Relaxed crystal structures

La2O3 (Ia-3), relaxed in r2SCAN:
{"group": "Ia-3", "cell": {"a": 11.379}, "sites": [["La", "8a", 0, 0, 0], ["La", "24d", 0.2789, 0, 0.25], ["O", "48e", 0.102, 0.1393, 0.6285]]}

La2O3 (P63mc), relaxed in r2SCAN:
{"group": "P6_3mc", "cell": {"a": 3.898, "c": 25.026}, "sites": [["O", "2a", 0, 0, 0], ["La", "2b", "1/3", "2/3", 0.026], ["O", "2b", "1/3", "2/3", 0.5863], ["La", "2a", 0, 0, 0.1485], ["O", "2b", "1/3", "2/3", 0.1746], ["O", "2a", 0, 0, 0.2462], ["La", "2b", "1/3", "2/3", 0.2743], ["O", "2b", "1/3", "2/3", 0.8336], ["La", "2a", 0, 0, 0.3959], ["O", "2b", "1/3", "2/3", 0.4214]]}

La2O3 (P21/m), relaxed in r2SCAN:
{"group": "P2_1/m", "cell": {"a": 15.039, "b": 3.856, "c": 18.437, "beta": 112.27}, "sites": [["La", "2e", 0.0454, 0.75, 0.0953], ["La", "2e", 0.2073, 0.75, 0.9923], ["La", "2e", 0.2985, 0.25, 0.1937], ["La", "2e", 0.4539, 0.25, 0.0711], ["La", "2e", 0.5389, 0.75, 0.2615], ["La", "2e", 0.7011, 0.75, 0.1478], ["La", "2e", 0.7747, 0.25, 0.3394], ["La", "2e", 0.9486, 0.25, 0.2291], ["La", "2e", 0.0141, 0.75, 0.4162], ["La", "2e", 0.1937, 0.75, 0.3175], ["O", "2e", 0.1262, 0.25, 0.0437], ["O", "2e", 0.9549, 0.25, 0.0984], ["O", "2e", 0.2942, 0.25, 0.9825], ["O", "2e", 0.3785, 0.75, 0.1289], ["O", "2e", 0.2063, 0.75, 0.1896], ["O", "2e", 0.541, 0.75, 0.0621], ["O", "2e", 0.6265, 0.25, 0.2079], ["O", "2e", 0.4624, 0.25, 0.2713], ["O", "2e", 0.788, 0.25, 0.1412], ["O", "2e", 0.8671, 0.75, 0.2929], ["O", "2e", 0.6975, 0.75, 0.3528], ["O", "2e", 0.0361, 0.75, 0.2243], ["O", "2e", 0.0784, 0.25, 0.3666], ["O", "2e", 0.9275, 0.25, 0.4444], ["O", "2e", 0.2697, 0.25, 0.3134]]}

La2O3 (C2/m), relaxed in r2SCAN:
{"group": "C2/m", "cell": {"a": 33.008, "b": 3.844, "c": 29.063, "beta": 120.59}, "sites": [["La", "4i", 0.0699, 0, 0.9593], ["La", "4i", 0.9857, 0, 0.8119], ["La", "4i", 0.0982, 0.5, 0.8602], ["La", "4i", 0.0137, 0.5, 0.7154], ["La", "4i", 0.1252, 0, 0.7537], ["La", "4i", 0.0394, 0, 0.6116], ["La", "4i", 0.1593, 0.5, 0.6572], ["La", "4i", 0.0615, 0.5, 0.5091], ["La", "4i", 0.1721, 0, 0.55], ["La", "4i", 0.0834, 0, 0.4025], ["La", "4i", 0.195, 0.5, 0.4508], ["La", "4i", 0.1106, 0.5, 0.3025], ["La", "4i", 0.2498, 0.5, 0.223], ["La", "4i", 0.1652, 0.5, 0.0749], ["La", "4i", 0.2785, 0, 0.1256], ["La", "4i", 0.1944, 0, 0.9798], ["O", "4i", 0.0285, 0.5, 0.8789], ["O", "4i", 0.0834, 0.5, 0.0103], ["O", "4i", 0.9704, 0.5, 0.7594], ["O", "4i", 0.0491, 0, 0.7882], ["O", "4i", 0.1124, 0, 0.9131], ["O", "4i", 1.0015, 0, 0.6626], ["O", "4i", 0.0823, 0.5, 0.6826], ["O", "4i", 0.1343, 0.5, 0.8069], ["O", "4i", 0.0226, 0.5, 0.5571], ["O", "4i", 0.1073, 0, 0.5796], ["O", "4i", 0.1663, 0, 0.7075], ["O", "4i", 0.0479, 0, 0.4553], ["O", "4i", 0.1336, 0.5, 0.4759], ["O", "4i", 0.189, 0.5, 0.599], ["O", "4i", 0.07, 0.5, 0.35], ["O", "4i", 0.1551, 0, 0.3893], ["O", "4i", 0.2222, 0, 0.5135], ["O", "4i", 0.0974, 0, 0.2531], ["O", "4i", 0.2085, 0, 0.1415], ["O", "4i", 0.2617, 0, 0.2707], ["O", "4i", 0.1512, 0, 0.0224], ["O", "4i", 0.2307, 0.5, 0.0533], ["O", "4i", 0.2936, 0.5, 0.1795], ["O", "4i", 0.1851, 0.5, 0.9278]]}

La2O3 (C2/m), relaxed in r2SCAN:
{"group": "C2/m", "cell": {"a": 34.852, "b": 3.784, "c": 22.167, "beta": 91.15}, "sites": [["La", "4i", 0.9489, 0.5, 0.0071], ["La", "4i", 0.9626, 0.5, 0.2899], ["La", "4i", 0.1611, 0.5, 0.2869], ["La", "4i", 0.3664, 0.5, 0.2745], ["La", "4i", 0.5614, 0.5, 0.2934], ["La", "4i", 0.7565, 0.5, 0.2819], ["La", "4i", 0.0235, 0.5, 0.155], ["La", "4i", 0.2176, 0.5, 0.1376], ["La", "4i", 0.4211, 0.5, 0.1432], ["La", "4i", 0.6198, 0.5, 0.1498], ["La", "4i", 0.8113, 0.5, 0.1558], ["La", "4i", 0.9725, 0.5, 0.5662], ["La", "4i", 0.1711, 0.5, 0.5685], ["La", "4i", 0.369, 0.5, 0.5694], ["La", "4i", 0.5747, 0.5, 0.572], ["La", "4i", 0.7691, 0.5, 0.5722], ["O", "2a", 0, 0, 0], ["O", "4i", 0.9157, 0, 0.04], ["O", "4i", -0.0008, 0, 0.2218], ["O", "4i", 0.1876, 0, 0.2183], ["O", "4i", 0.4084, 0, 0.2211], ["O", "4i", 0.5876, 0, 0.2197], ["O", "4i", 0.7705, 0, 0.2067], ["O", "4i", 0.9285, 0, 0.3217], ["O", "4i", 0.1269, 0, 0.3201], ["O", "4i", 0.3255, 0, 0.2712], ["O", "4i", 0.5279, 0, 0.3261], ["O", "4i", 0.7247, 0, 0.32], ["O", "4i", 0.0568, 0, 0.1118], ["O", "4i", 0.2508, 0, 0.1075], ["O", "4i", 0.4611, 0, 0.113], ["O", "4i", 0.6498, 0, 0.1165], ["O", "4i", 0.8513, 0, 0.1572], ["O", "2c", 0, 0, 0.5], ["O", "4i", 0.2022, 0, 0.5015], ["O", "4i", 0.3912, 0, 0.4909], ["O", "4i", 0.9347, 0, 0.592], ["O", "4i", 0.1417, 0, 0.612], ["O", "4i", 0.3351, 0, 0.5989], ["O", "4i", 0.5379, 0, 0.5949], ["O", "4i", 0.7341, 0, 0.6064]]}
